Relaxed structures from a DFT study of Sn(NMe2)4 adsorbed on hydroxylated anatase TiO2(001), with 4.7 terminal OH per nm²

They can include metastable forms and reference structures, such as a clean host or a free molecule. Learned potentials proposed many of the starting structures, and made any amorphous part.

A slab (C8H36N4O78SnTi36), relaxed in r2SCAN+rVV10 with the first 63 atoms held:
163
Lattice="11.3252 0 0 0 11.3252 0 0 0 36" pbc="T T F"
H 8.209 0.358 5
H 1.219 0.565 5.51
H 5.074 3.08 5.616
O 7.602 0.597 5.709
H 11.316 2.146 5.725
O 0.296 0.587 5.818
O 3.492 0.589 5.821
H 3.692 1.567 5.768
H 7.426 2.144 5.76
O 11.254 3.138 5.788
O 4.137 3.077 5.883
O 7.269 3.125 5.881
O 0.017 5.879 6.621
O 3.733 5.895 6.627
O 7.56 5.909 6.598
O 11.28 9.149 6.622
O 3.805 9.166 6.598
O 7.571 9.197 6.658
Ti 11.31 4.165 7.205
Ti 3.755 10.856 7.22
Ti 7.536 10.867 7.233
Ti 3.772 4.221 7.28
Ti 7.527 4.213 7.252
Ti 11.322 10.812 7.269
Ti -0.001 7.499 7.414
Ti 3.772 7.538 7.405
Ti 7.549 7.511 7.417
O 9.453 11.131 7.65
O 5.666 11.151 7.643
O 1.909 3.917 7.657
O 9.411 4.004 7.693
O 5.644 4.198 7.778
O 5.663 7.532 7.775
O 9.434 7.519 7.785
O 1.884 7.566 7.78
O 1.871 10.9 7.752
O 3.765 3.738 9.233
O 7.541 3.722 9.218
O 11.323 3.737 9.187
O 7.551 11.246 9.197
O 11.315 11.25 9.237
O 3.781 11.277 9.204
O 3.774 7.502 9.328
O 7.546 7.479 9.333
O 11.324 7.494 9.337
Ti 1.874 3.714 9.639
Ti 9.431 3.734 9.633
Ti 5.655 11.305 9.639
Ti 9.438 11.298 9.65
Ti 5.659 3.75 9.663
Ti 1.887 7.501 9.727
Ti 5.658 7.518 9.728
Ti 9.437 7.51 9.728
Ti 1.89 11.271 9.658
O 1.877 1.839 10.058
O 5.665 1.846 10.059
O 9.434 1.844 10.06
O 1.883 5.615 10.093
O 5.657 5.631 10.125
O 9.435 5.617 10.103
O 1.894 9.389 10.119
O 5.66 9.404 10.093
O 9.427 9.398 10.096
O 5.647 11.286 11.621
O 9.452 11.286 11.647
O 1.877 3.731 11.652
O 5.656 3.732 11.697
O 9.43 3.739 11.674
O 1.933 7.491 11.688
O 5.65 7.533 11.67
O 9.387 7.502 11.681
O 1.867 11.283 11.663
Ti 5.658 9.421 12.031
Ti 9.491 9.412 12.045
Ti 1.848 1.849 12.094
Ti 5.641 1.841 12.087
Ti 9.46 1.858 12.088
Ti 1.877 5.59 12.081
Ti 5.655 5.613 12.086
Ti 9.427 5.61 12.1
Ti 1.821 9.404 12.052
O 11.315 1.84 12.44
O 11.32 9.315 12.415
O 3.76 9.428 12.436
O 7.553 9.42 12.433
O 3.769 1.806 12.515
O 7.543 1.775 12.49
O 3.757 5.628 12.531
O 7.541 5.629 12.526
O 0.008 5.715 12.507
O 5.666 1.598 14.026
O 5.646 6.032 13.986
O 1.849 9.338 14.027
O 9.461 9.313 14.011
O 5.658 9.379 13.999
O 1.895 1.829 14.061
O 9.389 1.84 14.085
O 9.41 5.729 14.102
O 1.903 5.629 14.157
Ti 3.764 9.403 14.311
Ti 7.562 9.385 14.317
Ti 7.562 1.41 14.443
Ti 3.772 1.438 14.501
H 10.132 3.717 14.502
Ti 0.018 5.738 14.502
Ti 3.785 6.06 14.473
Ti 7.524 6.075 14.483
Ti 0 9.409 14.507
Ti 0.041 1.679 14.559
O 11.098 3.767 14.558
O 11.266 11.211 14.582
O 11.295 7.504 15.125
O 3.702 7.73 15.097
O 7.578 7.75 15.14
O 3.73 11.055 15.076
O 7.596 11.058 15.061
O 4.228 4.989 15.924
O 7.25 5.023 15.909
O 3.895 2.421 15.982
O 7.338 2.469 15.971
H 3.956 3.414 16.02
H 7.357 4.025 15.958
H 5.187 5.035 16.108
H 1.551 3.933 16.323
O 0.127 1.785 16.386
H 6.471 2.307 16.373
N 0.086 5.433 16.692
N 0.125 9.563 16.681
H 2.197 9.968 16.737
H 0.379 2.589 16.845
H 10.151 3.723 16.829
H 10.118 11.202 16.769
H 1.162 0.056 16.944
H 9.314 5.259 16.926
H 9.334 9.607 16.851
C 1.312 4.705 17.061
H 2.169 5.374 17.104
C 10.222 4.74 17.218
C 10.201 10.191 17.166
C 1.278 10.328 17.19
H 8.378 7.001 17.342
Sn 0.149 7.503 17.335
H 3.236 8.425 17.456
H 1.208 4.239 18.047
H 3.729 6.859 18.085
H 10.25 4.701 18.312
C 8.536 7.393 18.344
C 3.138 7.762 18.309
H 1.363 10.217 18.277
H 10.193 10.246 18.258
H 8.033 8.374 18.387
N 1.753 7.454 18.6
N 9.939 7.492 18.683
H 8.011 6.73 19.048
H 3.603 8.251 19.177
H 2.312 5.63 19.544
C 1.663 6.505 19.696
H 0.639 6.151 19.835
C 10.124 8.184 19.943
H 9.566 9.133 19.982
H 11.177 8.407 20.125
H 1.979 6.981 20.636
H 9.761 7.567 20.778

A slab (C8H36N4O78SnTi36), relaxed in r2SCAN+rVV10 with the first 63 atoms held:
163
Lattice="11.3252 0 0 0 11.3252 0 0 0 36" pbc="T T F"
H 8.209 0.358 5
H 1.219 0.565 5.51
H 5.074 3.08 5.616
O 7.602 0.597 5.709
H 11.316 2.146 5.725
O 0.296 0.587 5.818
O 3.492 0.589 5.821
H 3.692 1.567 5.768
H 7.426 2.144 5.76
O 11.254 3.138 5.788
O 4.137 3.077 5.883
O 7.269 3.125 5.881
O 0.017 5.879 6.621
O 3.733 5.895 6.627
O 7.56 5.909 6.598
O 11.28 9.149 6.622
O 3.805 9.166 6.598
O 7.571 9.197 6.658
Ti 11.31 4.165 7.205
Ti 3.755 10.856 7.22
Ti 7.536 10.867 7.233
Ti 3.772 4.221 7.28
Ti 7.527 4.213 7.252
Ti 11.322 10.812 7.269
Ti -0.001 7.499 7.414
Ti 3.772 7.538 7.405
Ti 7.549 7.511 7.417
O 9.453 11.131 7.65
O 5.666 11.151 7.643
O 1.909 3.917 7.657
O 9.411 4.004 7.693
O 5.644 4.198 7.778
O 5.663 7.532 7.775
O 9.434 7.519 7.785
O 1.884 7.566 7.78
O 1.871 10.9 7.752
O 3.765 3.738 9.233
O 7.541 3.722 9.218
O 11.323 3.737 9.187
O 7.551 11.246 9.197
O 11.315 11.25 9.237
O 3.781 11.277 9.204
O 3.774 7.502 9.328
O 7.546 7.479 9.333
O 11.324 7.494 9.337
Ti 1.874 3.714 9.639
Ti 9.431 3.734 9.633
Ti 5.655 11.305 9.639
Ti 9.438 11.298 9.65
Ti 5.659 3.75 9.663
Ti 1.887 7.501 9.727
Ti 5.658 7.518 9.728
Ti 9.437 7.51 9.728
Ti 1.89 11.271 9.658
O 1.877 1.839 10.058
O 5.665 1.846 10.059
O 9.434 1.844 10.06
O 1.883 5.615 10.093
O 5.657 5.631 10.125
O 9.435 5.617 10.103
O 1.894 9.389 10.119
O 5.66 9.404 10.093
O 9.427 9.398 10.096
O 1.918 11.3 11.645
O 5.64 11.284 11.603
O 9.38 11.299 11.628
O 1.881 3.708 11.652
O 5.656 3.722 11.692
O 9.427 3.715 11.68
O 1.874 7.513 11.699
O 5.663 7.527 11.697
O 9.439 7.519 11.698
Ti 5.647 9.408 12.032
Ti 9.48 9.419 12.042
Ti 1.868 1.847 12.079
Ti 5.64 1.829 12.061
Ti 9.414 1.855 12.078
Ti 1.86 5.593 12.085
Ti 5.674 5.596 12.112
Ti 9.465 5.612 12.12
Ti 1.815 9.409 12.053
O 0.01 5.61 12.429
O 3.753 9.424 12.44
O 7.543 9.408 12.431
O 11.308 9.491 12.416
O 11.307 1.729 12.508
O 3.749 1.832 12.525
O 7.533 1.81 12.493
O 3.798 5.676 12.507
O 7.541 5.655 12.56
O 5.651 1.422 13.956
O 1.924 5.652 14.031
O 1.841 9.497 14.02
O 5.644 9.468 14
O 9.451 9.473 14.018
O 1.878 1.823 14.121
O 9.378 1.783 14.108
O 5.649 5.734 14.124
O 9.455 5.7 14.074
Ti 3.742 9.445 14.319
Ti 7.538 9.403 14.312
H 10.154 3.752 14.422
Ti 3.795 1.443 14.486
Ti 7.521 1.401 14.454
Ti 0.019 1.723 14.491
Ti 0.084 5.79 14.544
Ti 7.581 6.025 14.54
Ti 3.807 6.051 14.463
Ti 11.298 9.383 14.499
O 11.113 3.71 14.556
O 0.015 7.585 14.595
O 3.728 7.748 15.018
O 7.562 7.753 15.08
O 3.7 11.093 15.146
O 7.595 11.066 15.102
O 11.319 11.288 15.12
O 4.128 2.531 15.872
O 7.09 2.503 15.878
H 3.929 3.511 15.978
O 3.606 5.044 16.023
O 7.614 5.044 16.015
H 6.126 2.521 16.051
H 7.456 4.064 16.057
H 2.722 5.178 16.401
O 0.407 5.647 16.375
H 1.354 3.505 16.55
H 9.952 3.726 16.588
N 11.198 2.002 16.696
H 1.432 7.766 16.669
H 9.26 8.424 16.704
N 11.226 9.219 16.672
H 0.131 4.857 16.847
H 2.011 9.447 16.768
H 1.98 1.912 16.878
H 9.142 2.262 17.115
C 1.159 2.585 17.105
H 10.536 7.278 17.106
C 1.239 8.749 17.097
C 10.077 2.817 17.181
C 10.206 8.308 17.228
H 8.102 9.991 17.331
Sn 11.044 11.265 17.333
H 2.851 0.317 17.573
H 7.343 0.181 17.81
C 8.046 10.723 18.13
H 1.18 2.788 18.181
H 10.228 3.106 18.227
H 1.297 8.674 18.187
H 10.046 8.511 18.293
N 9.351 11.255 18.459
C 2.585 0.023 18.588
H 3.05 10.364 18.762
N 1.151 11.307 18.803
H 7.616 10.225 19.011
H 3.064 0.732 19.278
H 8.557 1.699 19.34
C 9.261 0.881 19.551
H 10.235 1.32 19.778
H 1.343 9.649 20.128
C 0.846 10.631 20.051
H 11.099 10.472 20.165
H 8.908 0.374 20.46
H 1.193 11.229 20.906

A slab (C8H36N4O78SnTi36), relaxed in r2SCAN+rVV10 with the first 63 atoms held:
163
Lattice="11.3252 0 0 0 11.3252 0 0 0 36" pbc="T T F"
H 8.209 0.358 5
H 1.219 0.565 5.51
H 5.074 3.08 5.616
O 7.602 0.597 5.709
H 11.316 2.146 5.725
O 0.296 0.587 5.818
O 3.492 0.589 5.821
H 3.692 1.567 5.768
H 7.426 2.144 5.76
O 11.254 3.138 5.788
O 4.137 3.077 5.883
O 7.269 3.125 5.881
O 0.017 5.879 6.621
O 3.733 5.895 6.627
O 7.56 5.909 6.598
O 11.28 9.149 6.622
O 3.805 9.166 6.598
O 7.571 9.197 6.658
Ti 11.31 4.165 7.205
Ti 3.755 10.856 7.22
Ti 7.536 10.867 7.233
Ti 3.772 4.221 7.28
Ti 7.527 4.213 7.252
Ti 11.322 10.812 7.269
Ti -0.001 7.499 7.414
Ti 3.772 7.538 7.405
Ti 7.549 7.511 7.417
O 9.453 11.131 7.65
O 5.666 11.151 7.643
O 1.909 3.917 7.657
O 9.411 4.004 7.693
O 5.644 4.198 7.778
O 5.663 7.532 7.775
O 9.434 7.519 7.785
O 1.884 7.566 7.78
O 1.871 10.9 7.752
O 3.765 3.738 9.233
O 7.541 3.722 9.218
O 11.323 3.737 9.187
O 7.551 11.246 9.197
O 11.315 11.25 9.237
O 3.781 11.277 9.204
O 3.774 7.502 9.328
O 7.546 7.479 9.333
O 11.324 7.494 9.337
Ti 1.874 3.714 9.639
Ti 9.431 3.734 9.633
Ti 5.655 11.305 9.639
Ti 9.438 11.298 9.65
Ti 5.659 3.75 9.663
Ti 1.887 7.501 9.727
Ti 5.658 7.518 9.728
Ti 9.437 7.51 9.728
Ti 1.89 11.271 9.658
O 1.877 1.839 10.058
O 5.665 1.846 10.059
O 9.434 1.844 10.06
O 1.883 5.615 10.093
O 5.657 5.631 10.125
O 9.435 5.617 10.103
O 1.894 9.389 10.119
O 5.66 9.404 10.093
O 9.427 9.398 10.096
O 5.644 11.284 11.638
O 9.441 11.288 11.636
O 1.873 3.732 11.671
O 5.672 3.744 11.672
O 9.431 3.732 11.681
O 1.834 7.494 11.688
O 5.696 7.508 11.688
O 9.423 7.522 11.666
O 1.902 11.279 11.659
Ti 5.593 9.415 12.045
Ti 9.426 9.421 12.03
Ti 1.92 1.834 12.105
Ti 5.638 1.853 12.072
Ti 9.453 1.861 12.091
Ti 1.867 5.596 12.091
Ti 5.65 5.607 12.1
Ti 9.421 5.612 12.079
Ti 1.935 9.401 12.054
O 3.79 1.85 12.413
O 3.764 9.323 12.42
O 7.53 9.411 12.432
O 11.323 9.426 12.434
O 7.574 1.77 12.489
O 11.319 1.797 12.538
O 7.529 5.627 12.549
O 11.312 5.635 12.51
O 3.763 5.719 12.524
O 1.907 1.76 14.049
O 5.701 1.808 14.016
O 9.434 6.022 13.979
O 1.905 9.344 14.03
O 5.622 9.324 14.012
O 9.421 9.37 13.997
O 9.427 1.74 14.092
O 1.83 5.682 14.13
O 5.659 5.644 14.157
Ti 7.521 9.372 14.313
Ti 11.316 9.413 14.315
Ti 7.584 1.427 14.448
H 2.599 3.721 14.432
Ti 0.032 1.455 14.521
Ti 3.858 1.682 14.535
Ti 3.803 5.745 14.506
Ti 7.578 6.035 14.505
Ti 11.303 6.076 14.469
Ti 3.754 9.416 14.502
O 3.558 3.755 14.565
O 3.792 11.216 14.598
O 7.505 11.064 15.025
O 3.771 7.513 15.121
O 0.037 7.746 15.095
O 7.487 7.722 15.133
O 0.013 11.061 15.089
O 7.908 4.976 15.916
O 10.885 5.001 15.919
O 0.066 2.461 15.976
O 7.399 2.451 15.997
H 11.233 3.442 16.038
H 7.722 3.992 15.997
H 9.922 4.992 16.101
O 4.165 1.821 16.368
H 6.527 2.309 16.399
H 2.401 3.77 16.605
H 5.143 3.945 16.564
N 3.684 5.469 16.709
N 3.703 9.582 16.675
H 1.716 10.321 16.714
H 5.203 11.067 16.669
H 3.899 2.623 16.823
H 5.817 9.4 16.77
H 5.79 5.521 16.923
H 2.962 0.184 17.088
C 4.955 4.86 17.129
H 1.621 5.252 17.127
C 5.031 10.082 17.098
C 2.544 4.679 17.196
C 2.663 10.472 17.229
Sn 3.558 7.535 17.342
H 0.596 8.73 17.346
H 6.692 7.143 17.501
H 11.225 7.195 17.853
H 2.69 4.39 18.241
H 4.956 4.641 18.202
C 0.567 8.014 18.161
H 5.089 10.159 18.188
H 2.517 10.279 18.297
N 1.892 7.548 18.509
C 6.455 7.456 18.517
H 6.927 8.441 18.661
N 5.029 7.503 18.772
H 0.108 8.511 19.029
H 6.952 6.757 19.205
H 1.142 5.775 19.419
C 1.835 6.607 19.612
H 2.819 6.188 19.83
C 4.758 8.184 20.025
H 5.269 9.159 20.089
H 3.69 8.358 20.161
H 1.484 7.117 20.521
H 5.115 7.583 20.874

A slab (C8H36N4O78SnTi36), relaxed in r2SCAN+rVV10 with the first 63 atoms held:
163
Lattice="11.3252 0 0 0 11.3252 0 0 0 36" pbc="T T F"
H 8.209 0.358 5
H 1.219 0.565 5.51
H 5.074 3.08 5.616
O 7.602 0.597 5.709
H 11.316 2.146 5.725
O 0.296 0.587 5.818
O 3.492 0.589 5.821
H 3.692 1.567 5.768
H 7.426 2.144 5.76
O 11.254 3.138 5.788
O 4.137 3.077 5.883
O 7.269 3.125 5.881
O 0.017 5.879 6.621
O 3.733 5.895 6.627
O 7.56 5.909 6.598
O 11.28 9.149 6.622
O 3.805 9.166 6.598
O 7.571 9.197 6.658
Ti 11.31 4.165 7.205
Ti 3.755 10.856 7.22
Ti 7.536 10.867 7.233
Ti 3.772 4.221 7.28
Ti 7.527 4.213 7.252
Ti 11.322 10.812 7.269
Ti -0.001 7.499 7.414
Ti 3.772 7.538 7.405
Ti 7.549 7.511 7.417
O 9.453 11.131 7.65
O 5.666 11.151 7.643
O 1.909 3.917 7.657
O 9.411 4.004 7.693
O 5.644 4.198 7.778
O 5.663 7.532 7.775
O 9.434 7.519 7.785
O 1.884 7.566 7.78
O 1.871 10.9 7.752
O 3.765 3.738 9.233
O 7.541 3.722 9.218
O 11.323 3.737 9.187
O 7.551 11.246 9.197
O 11.315 11.25 9.237
O 3.781 11.277 9.204
O 3.774 7.502 9.328
O 7.546 7.479 9.333
O 11.324 7.494 9.337
Ti 1.874 3.714 9.639
Ti 9.431 3.734 9.633
Ti 5.655 11.305 9.639
Ti 9.438 11.298 9.65
Ti 5.659 3.75 9.663
Ti 1.887 7.501 9.727
Ti 5.658 7.518 9.728
Ti 9.437 7.51 9.728
Ti 1.89 11.271 9.658
O 1.877 1.839 10.058
O 5.665 1.846 10.059
O 9.434 1.844 10.06
O 1.883 5.615 10.093
O 5.657 5.631 10.125
O 9.435 5.617 10.103
O 1.894 9.389 10.119
O 5.66 9.404 10.093
O 9.427 9.398 10.096
O 5.664 11.287 11.639
O 9.424 11.28 11.641
O 1.875 3.728 11.672
O 5.654 3.74 11.689
O 9.444 3.737 11.658
O 1.877 7.516 11.664
O 5.614 7.514 11.688
O 9.475 7.496 11.686
O 1.908 11.283 11.654
Ti 1.894 9.416 12.042
Ti 5.71 9.415 12.045
Ti 9.377 9.409 12.041
Ti 5.693 1.843 12.107
Ti 1.902 1.855 12.091
Ti 9.41 1.856 12.072
Ti 1.872 5.614 12.073
Ti 5.651 5.606 12.106
Ti 9.424 5.593 12.092
O 7.563 1.834 12.407
O 7.545 9.329 12.418
O 11.316 9.408 12.431
O 0.022 1.764 12.489
O 3.766 1.808 12.54
O 3.762 5.639 12.51
O 11.304 5.614 12.543
O 7.542 5.715 12.524
O 3.783 9.418 12.451
O 5.68 1.725 14.047
O 9.47 1.827 14.016
O 1.88 6.066 13.963
O 9.407 9.316 14.008
O 1.882 9.367 14.012
O 5.693 9.352 14.026
O 1.873 1.739 14.096
O 9.434 5.623 14.149
O 5.604 5.717 14.139
Ti 3.783 9.413 14.34
Ti 11.312 9.375 14.308
Ti 0.028 1.433 14.446
Ti 3.804 1.451 14.521
Ti 7.623 1.663 14.527
Ti 7.581 5.713 14.517
Ti 0.028 6.037 14.494
Ti 3.749 6.097 14.457
Ti 7.548 9.382 14.486
O 7.311 3.754 14.576
O 7.587 11.205 14.61
H 6.354 3.699 14.72
O 11.272 11.068 15.022
O 7.559 7.507 15.124
O 11.256 7.724 15.122
O 3.823 7.758 15.135
O 3.793 11.062 15.105
O 0.395 4.972 15.892
O 3.31 4.983 15.867
O 3.852 2.458 15.973
O 11.158 2.47 15.988
H 3.679 3.436 16.023
H 0.194 3.99 15.976
H 2.344 4.974 16.041
H 10.254 2.418 16.337
O 7.863 1.909 16.364
H 6.243 11.241 16.541
H 9.004 11.121 16.591
H 8.801 3.869 16.696
N 7.437 5.456 16.706
N 7.553 9.57 16.682
H 5.383 4.947 16.81
H 9.562 5.469 16.865
H 9.656 9.524 16.851
H 7.804 1.156 16.957
H 6.508 3.59 17.019
H 5.49 9.759 17.115
C 8.825 10.177 17.107
C 6.332 4.643 17.244
C 8.711 4.855 17.15
C 6.402 10.357 17.16
H 4.363 6.596 17.447
Sn 7.422 7.508 17.35
H 10.555 7.826 17.351
H 3.852 8.168 18.057
H 8.727 4.732 18.238
H 8.847 10.327 18.192
H 6.547 10.668 18.199
H 6.261 4.76 18.331
C 4.446 7.27 18.294
C 10.37 7.524 18.38
H 10.83 6.53 18.498
N 5.821 7.587 18.61
N 8.957 7.504 18.707
H 10.915 8.214 19.042
H 3.967 6.782 19.155
H 5.252 9.387 19.59
C 5.897 8.507 19.729
H 6.919 8.855 19.892
H 9.258 5.851 20.011
C 8.736 6.821 19.968
H 7.676 6.637 20.144
H 5.566 8.008 20.651
H 9.118 7.423 20.805

A slab (C8H36N4O78SnTi36), relaxed in r2SCAN+rVV10 with the first 63 atoms held:
163
Lattice="11.3252 0 0 0 11.3252 0 0 0 36" pbc="T T F"
H 8.209 0.358 5
H 1.219 0.565 5.51
H 5.074 3.08 5.616
O 7.602 0.597 5.709
H 11.316 2.146 5.725
O 0.296 0.587 5.818
O 3.492 0.589 5.821
H 3.692 1.567 5.768
H 7.426 2.144 5.76
O 11.254 3.138 5.788
O 4.137 3.077 5.883
O 7.269 3.125 5.881
O 0.017 5.879 6.621
O 3.733 5.895 6.627
O 7.56 5.909 6.598
O 11.28 9.149 6.622
O 3.805 9.166 6.598
O 7.571 9.197 6.658
Ti 11.31 4.165 7.205
Ti 3.755 10.856 7.22
Ti 7.536 10.867 7.233
Ti 3.772 4.221 7.28
Ti 7.527 4.213 7.252
Ti 11.322 10.812 7.269
Ti -0.001 7.499 7.414
Ti 3.772 7.538 7.405
Ti 7.549 7.511 7.417
O 9.453 11.131 7.65
O 5.666 11.151 7.643
O 1.909 3.917 7.657
O 9.411 4.004 7.693
O 5.644 4.198 7.778
O 5.663 7.532 7.775
O 9.434 7.519 7.785
O 1.884 7.566 7.78
O 1.871 10.9 7.752
O 3.765 3.738 9.233
O 7.541 3.722 9.218
O 11.323 3.737 9.187
O 7.551 11.246 9.197
O 11.315 11.25 9.237
O 3.781 11.277 9.204
O 3.774 7.502 9.328
O 7.546 7.479 9.333
O 11.324 7.494 9.337
Ti 1.874 3.714 9.639
Ti 9.431 3.734 9.633
Ti 5.655 11.305 9.639
Ti 9.438 11.298 9.65
Ti 5.659 3.75 9.663
Ti 1.887 7.501 9.727
Ti 5.658 7.518 9.728
Ti 9.437 7.51 9.728
Ti 1.89 11.271 9.658
O 1.877 1.839 10.058
O 5.665 1.846 10.059
O 9.434 1.844 10.06
O 1.883 5.615 10.093
O 5.657 5.631 10.125
O 9.435 5.617 10.103
O 1.894 9.389 10.119
O 5.66 9.404 10.093
O 9.427 9.398 10.096
O 5.629 11.282 11.609
O 9.465 11.293 11.644
O 1.896 3.721 11.659
O 5.671 3.721 11.689
O 9.377 3.724 11.655
O 1.863 7.516 11.671
O 5.644 7.521 11.699
O 9.481 7.504 11.699
O 1.869 11.293 11.663
Ti 5.676 9.409 12.033
Ti 5.636 1.831 12.066
Ti 1.875 1.864 12.088
Ti 9.408 1.867 12.072
Ti 1.884 5.613 12.08
Ti 5.668 5.59 12.111
Ti 9.427 5.591 12.112
Ti 1.834 9.412 12.062
Ti 9.514 9.411 12.063
O 3.756 9.409 12.444
O 7.576 9.393 12.413
O 3.746 1.832 12.517
O 7.532 1.766 12.466
O 11.301 1.859 12.499
O 11.323 5.53 12.502
O 3.779 5.617 12.506
O 7.535 5.666 12.543
O 0.022 9.404 12.514
O 5.654 1.524 13.971
O 1.897 6.037 13.965
O 9.461 9.413 14.016
O 5.683 9.477 13.972
O 1.863 1.785 14.099
O 9.375 1.866 14.069
O 5.633 5.725 14.102
O 9.438 5.679 14.068
O 1.872 9.4 14.085
Ti 3.801 9.43 14.321
Ti 7.592 9.391 14.308
Ti 7.529 1.423 14.439
Ti 3.778 1.457 14.498
Ti 11.297 1.554 14.452
Ti 0.003 5.97 14.459
Ti 7.55 6.019 14.538
Ti 3.776 6.077 14.454
Ti 0.039 9.397 14.588
O 11.155 11.224 14.935
O 11.143 7.64 15.009
O 7.547 7.741 15.086
O 3.878 7.762 15.067
O 3.773 11.09 15.1
O 7.607 11.082 15.056
O 4.049 2.498 15.922
O 7.156 2.494 15.909
O 0.382 5.007 15.925
O 3.369 4.984 15.887
H 3.828 3.473 15.987
H 7.468 4.036 16.033
O 7.558 5.028 15.993
H 6.206 2.497 16.133
O 11.191 2.531 16.052
H 0.201 4.028 16.052
H 2.408 4.962 16.076
H 10.345 2.469 16.511
H 2.223 8.168 16.457
H 2.166 10.775 16.521
H 9.002 0.828 16.843
H 9.594 6.936 16.84
N 0.56 9.429 16.878
H 0.71 0.214 17.151
H 0.837 7.333 17.167
C 1.418 8.252 17.188
C 1.337 10.651 17.217
H 7.119 10.332 17.291
C 9.233 6.662 17.832
H 8.14 6.768 17.836
C 9.117 0.728 17.93
H 9.46 5.6 17.981
H 10.115 1.079 18.209
H 1.876 8.358 18.176
H 1.749 10.582 18.229
C 7.537 10.239 18.3
H 8.383 1.399 18.395
N 8.912 10.7 18.394
Sn 10.413 9.361 18.481
H 7.466 9.193 18.607
N 9.885 7.459 18.855
H 6.903 10.83 18.974
H 0.995 0.467 20.239
C 9.387 7.156 20.186
N 0.077 9.859 20.175
H 10.542 0.434 20.34
H 8.293 7.265 20.267
H 2.167 9.421 20.335
H 9.628 6.115 20.436
H 1.071 8.021 20.356
C 0.127 11.232 20.627
C 1.179 9.062 20.669
H 9.852 7.803 20.93
H 0.19 11.259 21.723
H 1.187 9.081 21.767

A slab (C8H36N4O78SnTi36), relaxed in r2SCAN+rVV10 with the first 63 atoms held:
163
Lattice="11.3252 0 0 0 11.3252 0 0 0 36" pbc="T T F"
H 8.209 0.358 5
H 1.219 0.565 5.51
H 5.074 3.08 5.616
O 7.602 0.597 5.709
H 11.316 2.146 5.725
O 0.296 0.587 5.818
O 3.492 0.589 5.821
H 3.692 1.567 5.768
H 7.426 2.144 5.76
O 11.254 3.138 5.788
O 4.137 3.077 5.883
O 7.269 3.125 5.881
O 0.017 5.879 6.621
O 3.733 5.895 6.627
O 7.56 5.909 6.598
O 11.28 9.149 6.622
O 3.805 9.166 6.598
O 7.571 9.197 6.658
Ti 11.31 4.165 7.205
Ti 3.755 10.856 7.22
Ti 7.536 10.867 7.233
Ti 3.772 4.221 7.28
Ti 7.527 4.213 7.252
Ti 11.322 10.812 7.269
Ti -0.001 7.499 7.414
Ti 3.772 7.538 7.405
Ti 7.549 7.511 7.417
O 9.453 11.131 7.65
O 5.666 11.151 7.643
O 1.909 3.917 7.657
O 9.411 4.004 7.693
O 5.644 4.198 7.778
O 5.663 7.532 7.775
O 9.434 7.519 7.785
O 1.884 7.566 7.78
O 1.871 10.9 7.752
O 3.765 3.738 9.233
O 7.541 3.722 9.218
O 11.323 3.737 9.187
O 7.551 11.246 9.197
O 11.315 11.25 9.237
O 3.781 11.277 9.204
O 3.774 7.502 9.328
O 7.546 7.479 9.333
O 11.324 7.494 9.337
Ti 1.874 3.714 9.639
Ti 9.431 3.734 9.633
Ti 5.655 11.305 9.639
Ti 9.438 11.298 9.65
Ti 5.659 3.75 9.663
Ti 1.887 7.501 9.727
Ti 5.658 7.518 9.728
Ti 9.437 7.51 9.728
Ti 1.89 11.271 9.658
O 1.877 1.839 10.058
O 5.665 1.846 10.059
O 9.434 1.844 10.06
O 1.883 5.615 10.093
O 5.657 5.631 10.125
O 9.435 5.617 10.103
O 1.894 9.389 10.119
O 5.66 9.404 10.093
O 9.427 9.398 10.096
O 5.649 11.285 11.606
O 9.442 11.295 11.634
O 1.887 3.726 11.675
O 5.67 3.727 11.692
O 9.412 3.729 11.68
O 1.873 7.512 11.669
O 5.661 7.516 11.698
O 9.443 7.508 11.689
O 1.883 11.291 11.651
Ti 1.876 9.412 12.041
Ti 5.657 9.411 12.028
Ti 9.444 9.414 12.031
Ti 5.654 1.832 12.075
Ti 1.872 1.854 12.109
Ti 9.443 1.861 12.097
Ti 1.874 5.609 12.093
Ti 5.67 5.59 12.123
Ti 9.436 5.597 12.126
O 3.769 9.417 12.434
O 7.548 9.414 12.419
O 11.323 9.421 12.441
O 7.542 1.821 12.509
O 3.775 1.852 12.527
O 11.313 1.866 12.535
O 3.779 5.629 12.531
O 11.321 5.595 12.546
O 7.541 5.634 12.584
O 5.665 1.408 13.979
O 1.894 6.039 13.989
O 1.886 9.372 13.998
O 5.661 9.429 13.978
O 9.433 9.39 13.981
O 1.904 1.583 14.054
O 9.393 1.601 14.068
O 5.632 5.754 14.128
O 9.453 5.847 14.081
Ti 7.548 9.371 14.336
Ti 3.771 9.395 14.351
Ti 11.321 9.395 14.377
Ti 7.54 1.343 14.458
Ti 3.784 1.366 14.486
Ti 11.318 1.404 14.54
Ti 0.012 6.078 14.523
Ti 3.77 6.077 14.475
Ti 7.559 6.034 14.564
O 3.821 7.749 15.136
O 7.527 7.745 15.145
O 7.572 11.008 15.146
O 11.301 7.765 15.189
O 0.001 11.008 15.204
O 3.743 11.017 15.18
O 4.014 2.443 15.903
O 7.204 2.463 15.899
O 11.311 2.456 15.889
H 3.809 3.427 15.911
H 0.132 3.955 15.881
O 3.367 4.921 15.876
O 0.278 4.964 15.888
H 7.555 4.027 16.019
H 2.404 4.904 16.037
O 7.62 5.019 16.01
H 6.251 2.49 16.099
H 9.866 0.153 17.089
H 2.411 0.489 17.322
H 0.494 1.921 17.28
H 9.086 9.963 17.528
H 9.994 3.595 17.618
H 8.208 0.164 17.723
H 0.934 10.928 17.764
C 9.194 11.017 17.815
H 2.64 2.795 17.861
C 1.63 0.379 18.077
N 0.903 1.662 18.226
H 8.368 3.654 18.319
C 9.416 3.937 18.479
H 9.467 5.031 18.492
C 1.825 2.767 18.586
H 1.277 3.709 18.569
H 2.083 0.107 19.032
N 9.746 11.088 19.168
H 2.23 2.594 19.584
Sn 10.645 1.502 19.688
N 9.962 3.409 19.732
H 8.713 9.445 19.935
C 8.831 10.514 20.145
H 7.828 10.965 20.119
H 8.08 3.49 20.754
C 9.135 3.78 20.871
H 9.16 4.87 20.989
H 0.327 10.41 21.136
H 9.227 10.614 21.159
N 0.34 1.169 21.375
H 0.573 3.207 21.811
H 9.514 3.335 21.794
C 0.623 11.164 21.867
H 1.698 11.04 22.06
C 0.766 2.23 22.259
H 1.845 2.164 22.46
H 0.096 10.95 22.81
H 0.25 2.193 23.23
